Relaxed crystal structures

TlAlSe2 (I4/mcm), relaxed in r2SCAN:
{"group": "I4/mcm", "cell": {"a": 8.174, "c": 6.376}, "sites": [["Tl", "4a", 0, 0, 0.25], ["Al", "4b", 0, 0.5, 0.25], ["Se", "8h", 0.1571, 0.6571, 0]]}
